Relaxed structures from a DFT study of Ti at the coincidence interface of Cu(001) with TiN(001)

They can include metastable forms and reference structures, such as a clean host or a free molecule. Learned potentials proposed many of the starting structures, and made any amorphous part.

A slab (Cu105N36Ti37, net moment 1.5 μB), relaxed in r2SCAN with the first 31 atoms held:
178
Lattice="-7.5849 5.0566 0 -5.0566 -7.5849 0 0 0 35.75" pbc="T T F"
Ti -5.434 -5.484 12.796
N -3.381 -5.057 12.801
Ti -8.009 -3.838 12.8
Ti -3.754 -2.96 12.795
Ti -10.541 -2.147 12.797
Ti -6.322 -1.265 12.835
Ti -2.104 -0.383 12.797
N -0.001 -0.001 12.756
Ti -8.89 0.43 12.795
Ti -4.635 1.309 12.8
N -2.529 1.681 12.799
N -9.263 2.527 12.801
Ti -7.211 2.954 12.796
N -5.06 3.374 12.799
N -5.921 -3.395 12.881
N -8.451 -1.667 12.879
N -4.193 -0.863 12.879
N -6.724 0.865 12.881
Cu -6.232 -3.709 14.977
Cu -8.767 -1.352 14.977
Cu -3.877 -1.178 14.977
Cu -6.413 1.179 14.977
Cu -6.346 -6.317 15.24
Cu -1.272 -1.289 15.243
Cu -11.373 -1.241 15.243
Cu -6.299 3.787 15.24
Cu -8.835 -3.83 15.317
Cu -3.756 -3.778 15.316
Cu -8.888 1.248 15.316
Cu -3.809 1.3 15.317
Cu -6.322 -1.265 15.42
N -5.481 -5.48 6.498
N -8.008 -3.792 6.5
N -3.796 -2.951 6.5
N -10.537 -2.108 6.499
N -6.323 -1.266 6.511
N -2.108 -0.424 6.499
N -8.849 0.42 6.5
N -4.637 1.261 6.5
N -7.164 2.949 6.498
Ti -1.691 -2.531 6.649
Ti -10.954 -0.001 6.649
Ti -0.002 -0.002 6.641
Ti -2.531 1.687 6.65
Ti -5.058 3.366 6.65
Ti -5.899 -3.369 6.662
Ti -8.425 -1.69 6.662
Ti -4.22 -0.842 6.662
Ti -6.746 0.837 6.662
N -5.9 -3.369 8.629
N -1.689 -2.529 8.605
N -8.426 -1.688 8.629
N -4.219 -0.843 8.629
N -10.956 -0.002 8.606
N -0.002 -0.001 8.594
N -6.745 0.838 8.629
N -2.53 1.686 8.606
N -5.059 3.368 8.606
Ti -5.478 -5.475 8.656
Ti -8.005 -3.792 8.661
Ti -3.796 -2.948 8.661
Ti -10.532 -2.11 8.656
Ti -6.323 -1.266 8.675
Ti -2.113 -0.422 8.656
Ti -8.85 0.417 8.661
Ti -4.64 1.261 8.661
Ti -7.167 2.944 8.656
Ti -5.904 -3.371 10.73
Ti -1.688 -2.526 10.706
Ti -8.428 -1.686 10.732
Ti -4.217 -0.844 10.731
Ti -10.957 -0.004 10.706
Ti -0.002 -0.001 10.709
Ti -6.741 0.841 10.73
Ti -2.529 1.685 10.707
Ti -5.06 3.369 10.707
N -5.477 -5.478 10.764
N -8.006 -3.791 10.776
N -3.797 -2.949 10.774
N -10.535 -2.111 10.765
N -6.323 -1.265 10.804
N -2.111 -0.42 10.766
N -8.849 0.419 10.774
N -4.639 1.261 10.776
N -7.169 2.947 10.764
Cu -7.555 -5.035 17
Cu -5.082 -5.043 16.961
Cu -7.584 -2.554 17
Cu -10.1 -2.506 16.962
Cu -5.034 -2.526 16.999
Cu -2.552 -2.497 17
Cu -10.093 -0.032 17.001
Cu -7.612 -0.004 16.998
Cu -5.062 0.025 17
Cu -2.545 -0.024 16.963
Cu -0.002 -0.001 16.986
Cu -7.563 2.513 16.961
Cu -5.09 2.506 17.001
Cu -6.325 -6.326 18.768
Cu -8.863 -3.796 18.779
Cu -6.313 -3.789 18.788
Cu -3.792 -3.806 18.776
Cu -11.385 -1.262 18.77
Cu -8.848 -1.275 18.789
Cu -6.324 -1.264 18.783
Cu -3.797 -1.255 18.787
Cu -1.259 -1.268 18.769
Cu -8.854 1.277 18.777
Cu -6.333 1.26 18.789
Cu -3.784 1.269 18.779
Cu -6.321 3.798 18.77
Cu -7.584 -5.058 20.57
Cu -5.061 -5.064 20.57
Cu -10.125 -2.526 20.571
Cu -7.587 -2.534 20.573
Cu -5.05 -2.531 20.571
Cu -2.531 -2.524 20.568
Cu -10.115 -0.002 20.569
Cu -7.595 0.003 20.572
Cu -5.055 0.004 20.568
Cu -2.521 -0.003 20.569
Cu -0.005 0.001 20.567
Cu -7.585 2.536 20.574
Cu -5.063 2.527 20.573
Cu -8.852 -3.795 22.35
Cu -6.319 -1.265 22.343
Cu -6.324 -6.322 22.371
Cu -6.319 -3.795 22.354
Cu -3.79 -3.794 22.353
Cu -11.386 -1.262 22.36
Cu -8.854 -1.265 22.355
Cu -3.791 -1.263 22.36
Cu -1.268 -1.261 22.366
Cu -8.858 1.27 22.355
Cu -6.323 1.26 22.355
Cu -3.788 1.261 22.354
Cu -6.328 3.798 22.364
Cu -7.585 -5.049 24.149
Cu -10.111 -2.525 24.137
Cu -7.579 -2.528 24.134
Cu -5.05 -2.528 24.14
Cu -10.121 0.001 24.148
Cu -7.594 -0.005 24.133
Cu -5.06 -0.007 24.147
Cu -7.592 2.525 24.14
Cu -5.056 2.523 24.128
Cu -5.06 -7.581 24.159
Cu -5.055 -5.046 24.152
Cu -2.537 -2.528 24.156
Cu -2.535 -0.001 24.16
Cu -8.851 -3.77 25.924
Cu -6.295 -3.776 25.941
Cu -11.38 -1.268 25.935
Cu -8.862 -1.265 25.939
Cu -6.329 -1.27 25.919
Cu -1.278 -1.26 25.948
Cu -8.872 1.254 25.938
Cu -6.339 1.26 25.913
Cu -3.79 1.26 25.937
Cu -6.3 3.778 25.92
Cu -6.337 -6.319 25.958
Cu -3.784 -3.793 25.971
Cu -3.78 -1.257 25.981
Cu -5.114 -5.05 27.73
Cu -7.6 -4.926 27.668
Cu -10.055 -2.572 27.721
Cu -7.544 -2.466 27.682
Cu -5.017 -2.503 27.707
Cu -10.148 -0.031 27.742
Cu -7.653 0.009 27.677
Cu -5.186 -0.005 27.67
Cu -7.531 2.479 27.668
Cu -5.017 2.481 27.68
Cu -7.55 5.008 27.673
Cu -2.485 -2.581 27.771
Ti -2.602 0.086 27.975
Cu -11.463 -1.363 29.282
Cu -1.048 -1.335 29.369
